Relaxed point defects in CuInBe2HgTe5 (C2221)

Each is one defect in a periodic cell, named by the atoms that it adds and removes. Nearby atoms may have rearranged, and its site needn't be the most stable one. Unless it was free, the lattice is the bulk crystal's, which may come from another functional.

One Cu vacancy (Be16Cu7Hg8In8Te40, charge -1), relaxed in r2SCAN:
79
Lattice="12.1626 0 0 6.0813 0 -12.1473 -3.0406 15.1055 0" pbc="T T T"
Te 10.342 0.049 -12.066
Te 13.439 15.094 -12.144
Te 10.799 6.242 -11.995
Te 16.87 6.253 -11.997
Te 13.624 3.19 -11.908
Te 7.578 3.148 -11.809
Be 6.085 4.701 -10.664
In 9.099 13.553 -10.663
Cu 15.209 1.634 -10.621
Be 12.152 4.698 -10.593
Be 9.119 7.537 -10.631
Be 15.201 7.549 -10.63
Hg 6.084 10.406 -10.625
Hg 12.159 10.388 -10.627
In 3.065 13.548 -10.593
Te 10.661 3.138 -9.447
Te 4.628 3.187 -9.34
Te 7.445 6.24 -9.264
Te 13.534 6.249 -9.258
Te 7.899 0.055 -9.202
Te 10.884 15.1 -9.113
Te 4.408 8.856 -8.959
Te 10.486 8.857 -8.959
Te 7.652 11.93 -8.859
Te 13.739 11.903 -8.868
Hg 9.182 4.655 -7.654
In 6.134 1.523 -7.623
In 12.133 1.615 -7.642
Hg 3.04 4.694 -7.591
Be 6.082 7.544 -7.596
Be 12.158 7.547 -7.588
Be 3.036 10.384 -7.587
Be 9.115 10.398 -7.594
Cu 6.012 13.516 -7.632
Cu 12.167 13.472 -7.596
Te 4.5 11.912 -6.318
Te 10.581 11.916 -6.309
Te 1.671 8.849 -6.217
Te 7.751 8.857 -6.227
Te 4.313 0.009 -6.077
Te 10.384 0.007 -6.094
Te 7.551 3.197 -5.855
Te 4.714 6.238 -5.917
Te 10.79 6.234 -5.925
Te 13.619 3.183 -5.833
Cu 9.127 1.642 -4.558
Be 6.08 4.693 -4.555
Be 12.163 4.709 -4.554
Be 3.042 7.536 -4.551
Be 9.119 7.54 -4.563
Hg 6.078 10.394 -4.556
Hg 12.163 10.397 -4.551
In 3.042 13.544 -4.557
In 9.126 13.572 -4.555
Cu 3.047 1.64 -4.535
Te 10.711 3.185 -3.266
Te 4.617 3.197 -3.245
Te 1.373 6.235 -3.181
Te 7.449 6.24 -3.193
Te 1.782 0.007 -3.011
Te 7.851 0.011 -3.034
Te 4.406 8.855 -2.887
Te 10.487 8.853 -2.891
Te 1.581 11.916 -2.794
Te 7.669 11.914 -2.807
In 6.042 1.522 -1.477
In 12.2 1.612 -1.457
Hg 2.978 4.657 -1.451
Hg 9.118 4.696 -1.514
Be -0.003 7.549 -1.522
Be 6.075 7.544 -1.518
Be 3.039 10.389 -1.519
Be 9.126 10.393 -1.517
Cu 0.061 13.503 -1.478
Cu 6.087 13.47 -1.532
Te 1.67 8.856 -0.152
Te 7.751 8.857 -0.155
Te -1.573 11.919 -0.248
Te 4.508 11.907 -0.246
